Relaxed structures: Ru(0001) on TiO2(110) (brookite structure)

The metal film is strained to fit the substrate, and the learned potential PET-MAD placed it. DFT then relaxed the substrate's upper half and the film's two nearest planes, with the rest of the film rigid.

The substrate's slab alone (64 O and 32 Ti atoms), relaxed in r2SCAN+rVV10:
96
Lattice="0 5.4434 0 -21.0056 0 0 0 0 27.0382" pbc="T T F"
O -16.553 1.974 5.5
O -6.05 1.974 5.5
O -11.488 3.722 5.784
O -0.985 3.722 5.784
O -19.255 4.314 5.97
O -8.752 4.314 5.97
O -19.132 1.864 6.11
O -8.629 1.864 6.11
O -13.744 5.202 6.058
O -3.241 5.202 6.058
Ti -15.301 0.796 6.253
Ti -4.798 0.796 6.253
Ti -17.625 3.183 6.277
Ti -7.122 3.183 6.277
O -10.935 0.993 6.458
O -0.433 0.993 6.458
O -14.132 2.246 6.528
O -3.63 2.246 6.528
O -16.578 4.71 6.454
O -6.075 4.71 6.454
Ti -20.674 2.935 6.616
Ti -10.172 2.935 6.616
Ti -12.193 5.083 6.922
Ti -1.69 5.083 6.922
Ti -19.662 0.308 7.065
Ti -9.16 0.308 7.065
O -20.776 4.433 7.96
O -10.273 4.433 7.96
O -15.548 0.899 8.089
O -5.045 0.899 8.089
O -17.809 3.223 8.161
O -7.306 3.223 8.161
Ti -13.979 2.324 8.275
Ti -3.477 2.324 8.275
O -18.336 0.509 8.415
O -7.833 0.509 8.415
O -12.443 3.429 8.383
O -1.94 3.429 8.383
O -20.382 2.006 8.496
O -9.879 2.006 8.496
O -12.774 0.665 8.569
O -2.271 0.665 8.569
Ti -16.654 4.905 8.569
Ti -6.151 4.905 8.569
O -15.263 3.627 8.73
O -4.761 3.627 8.73
Ti -18.636 2.206 9.537
Ti -8.133 2.206 9.537
Ti -10.89 3.237 9.452
Ti -0.387 3.237 9.452
O -3.754 1.807 10.26
O -14.256 1.862 10.319
Ti -12.847 0.549 10.424
Ti -2.354 0.533 10.425
O -6.249 4.774 10.424
O -16.687 4.93 10.409
O -19.66 3.39 10.51
O -9.145 3.439 10.496
O -6.575 2.011 10.603
O -17.088 2.207 10.554
O -0.662 4.906 10.597
O -11.177 4.951 10.559
Ti -5.032 3.112 10.717
Ti -15.542 3.179 10.698
O -11.711 2.237 10.832
O -1.201 2.193 10.826
O -3.466 4.534 10.889
O -13.954 4.569 10.912
O -19.13 0.897 11.035
O -8.755 1.021 11.026
Ti -20.273 4.997 11.897
Ti -9.859 5.165 11.93
Ti -6.809 0.37 12.064
Ti -17.126 0.034 12.239
Ti -19.227 2.312 12.407
Ti -8.85 2.526 12.378
O -15.758 3.654 12.444
O -12.844 0.701 12.533
O -2.428 0.708 12.533
O -4.866 3.182 12.464
O -8.108 4.468 12.538
O -18.487 4.225 12.579
Ti -1.323 2.216 12.699
Ti -11.894 2.304 12.714
Ti -3.678 4.623 12.728
Ti -14.211 4.766 12.753
O -5.268 0.219 12.916
O -20.798 3.443 12.88
O -10.427 3.605 12.884
O -15.551 0.562 13.019
O -20.723 0.989 12.974
O -10.245 1.165 13.028
O -7.52 1.742 13.188
O -17.979 1.431 13.254
O -2.411 3.443 13.437
O -13.103 3.402 13.451

The substrate's slab alone (64 O and 32 Ti atoms), relaxed in r2SCAN+rVV10:
96
Lattice="0 5.4434 0 -21.0056 0 0 0 0 27.0382" pbc="T T F"
O -16.553 1.974 5.5
O -6.05 1.974 5.5
O -11.488 3.722 5.784
O -0.985 3.722 5.784
O -19.255 4.314 5.97
O -8.752 4.314 5.97
O -19.132 1.864 6.11
O -8.629 1.864 6.11
O -13.744 5.202 6.058
O -3.241 5.202 6.058
Ti -15.301 0.796 6.253
Ti -4.798 0.796 6.253
Ti -17.625 3.183 6.277
Ti -7.122 3.183 6.277
O -10.935 0.993 6.458
O -0.433 0.993 6.458
O -14.132 2.246 6.528
O -3.63 2.246 6.528
O -16.578 4.71 6.454
O -6.075 4.71 6.454
Ti -20.674 2.935 6.616
Ti -10.172 2.935 6.616
Ti -12.193 5.083 6.922
Ti -1.69 5.083 6.922
Ti -19.662 0.308 7.065
Ti -9.16 0.308 7.065
O -20.776 4.433 7.96
O -10.273 4.433 7.96
O -15.548 0.899 8.089
O -5.045 0.899 8.089
O -17.809 3.223 8.161
O -7.306 3.223 8.161
Ti -13.979 2.324 8.275
Ti -3.477 2.324 8.275
O -18.336 0.509 8.415
O -7.833 0.509 8.415
O -12.443 3.429 8.383
O -1.94 3.429 8.383
O -20.382 2.006 8.496
O -9.879 2.006 8.496
O -12.774 0.665 8.569
O -2.271 0.665 8.569
Ti -16.654 4.905 8.569
Ti -6.151 4.905 8.569
O -15.263 3.627 8.73
O -4.761 3.627 8.73
Ti -18.636 2.206 9.537
Ti -8.133 2.206 9.537
Ti -10.89 3.237 9.452
Ti -0.387 3.237 9.452
O -14.261 1.819 10.261
O -3.758 1.819 10.261
Ti -12.87 0.541 10.422
Ti -2.367 0.541 10.422
O -16.748 4.783 10.422
O -6.245 4.783 10.422
O -19.646 3.439 10.493
O -9.143 3.439 10.493
O -17.082 2.021 10.607
O -6.58 2.021 10.607
O -11.188 4.938 10.575
O -0.686 4.938 10.575
Ti -15.543 3.123 10.715
Ti -5.041 3.123 10.715
O -11.716 2.224 10.83
O -1.213 2.224 10.83
O -13.976 4.547 10.902
O -3.473 4.547 10.902
O -19.251 1.013 11.029
O -8.748 1.013 11.029
Ti -20.365 5.139 11.924
Ti -9.863 5.139 11.924
Ti -17.33 0.365 12.069
Ti -6.827 0.365 12.069
Ti -19.35 2.514 12.373
Ti -8.847 2.514 12.373
O -12.945 0.736 12.536
O -2.442 0.736 12.536
O -15.39 3.2 12.464
O -4.887 3.2 12.464
O -18.588 4.453 12.53
O -8.085 4.453 12.53
Ti -11.898 2.263 12.715
Ti -1.395 2.263 12.715
Ti -14.222 4.649 12.739
Ti -3.719 4.649 12.739
O -15.779 0.244 12.934
O -5.277 0.244 12.934
O -20.894 3.583 12.879
O -10.391 3.583 12.879
O -20.771 1.133 13.019
O -10.268 1.133 13.019
O -18.035 1.724 13.205
O -7.532 1.724 13.205
O -12.97 3.471 13.494
O -2.467 3.471 13.494

The strained film alone (72 Ru atoms), relaxed in r2SCAN+rVV10:
72
Lattice="0 5.4434 0 -21.0056 0 0 0 0 27.0382" pbc="T T F"
Ru -17.486 0.187 15.864
Ru -12.818 0.489 15.864
Ru -8.15 0.792 15.864
Ru -3.482 1.094 15.864
Ru -19.82 1.397 15.864
Ru -15.152 1.699 15.864
Ru -10.484 2.001 15.864
Ru -5.816 2.304 15.864
Ru -1.148 2.606 15.864
Ru -17.486 2.909 15.864
Ru -12.818 3.211 15.864
Ru -8.15 3.514 15.864
Ru -3.482 3.816 15.864
Ru -19.82 4.118 15.864
Ru -15.152 4.421 15.864
Ru -10.484 4.723 15.864
Ru -5.816 5.026 15.864
Ru -1.148 5.328 15.864
Ru -19.05 0.05 17.908
Ru -14.383 0.353 17.908
Ru -9.715 0.655 17.908
Ru -5.047 0.958 17.908
Ru -0.379 1.26 17.908
Ru -16.717 1.562 17.908
Ru -12.049 1.865 17.908
Ru -7.381 2.167 17.908
Ru -2.713 2.47 17.908
Ru -19.05 2.772 17.908
Ru -14.383 3.075 17.908
Ru -9.715 3.377 17.908
Ru -5.047 3.679 17.908
Ru -0.379 3.982 17.908
Ru -16.717 4.284 17.908
Ru -12.049 4.587 17.908
Ru -7.381 4.889 17.908
Ru -2.713 5.191 17.908
Ru -17.491 0.186 20.03
Ru -12.823 0.489 20.03
Ru -8.155 0.791 20.03
Ru -3.487 1.094 20.03
Ru -19.825 1.396 20.03
Ru -15.157 1.698 20.03
Ru -10.489 2.001 20.03
Ru -5.821 2.303 20.03
Ru -1.153 2.606 20.03
Ru -17.491 2.908 20.03
Ru -12.823 3.211 20.03
Ru -8.155 3.513 20.03
Ru -3.487 3.815 20.03
Ru -19.825 4.118 20.03
Ru -15.157 4.42 20.03
Ru -10.489 4.723 20.03
Ru -5.821 5.025 20.03
Ru -1.153 5.327 20.03
Ru -19.047 0.086 22.158
Ru -14.379 0.388 22.158
Ru -9.711 0.69 22.158
Ru -5.043 0.993 22.158
Ru -0.375 1.295 22.158
Ru -16.713 1.598 22.158
Ru -12.045 1.9 22.158
Ru -7.377 2.202 22.158
Ru -2.709 2.505 22.158
Ru -19.047 2.807 22.158
Ru -14.379 3.11 22.158
Ru -9.711 3.412 22.158
Ru -5.043 3.715 22.158
Ru -0.375 4.017 22.158
Ru -16.713 4.319 22.158
Ru -12.045 4.622 22.158
Ru -7.377 4.924 22.158
Ru -2.709 5.227 22.158
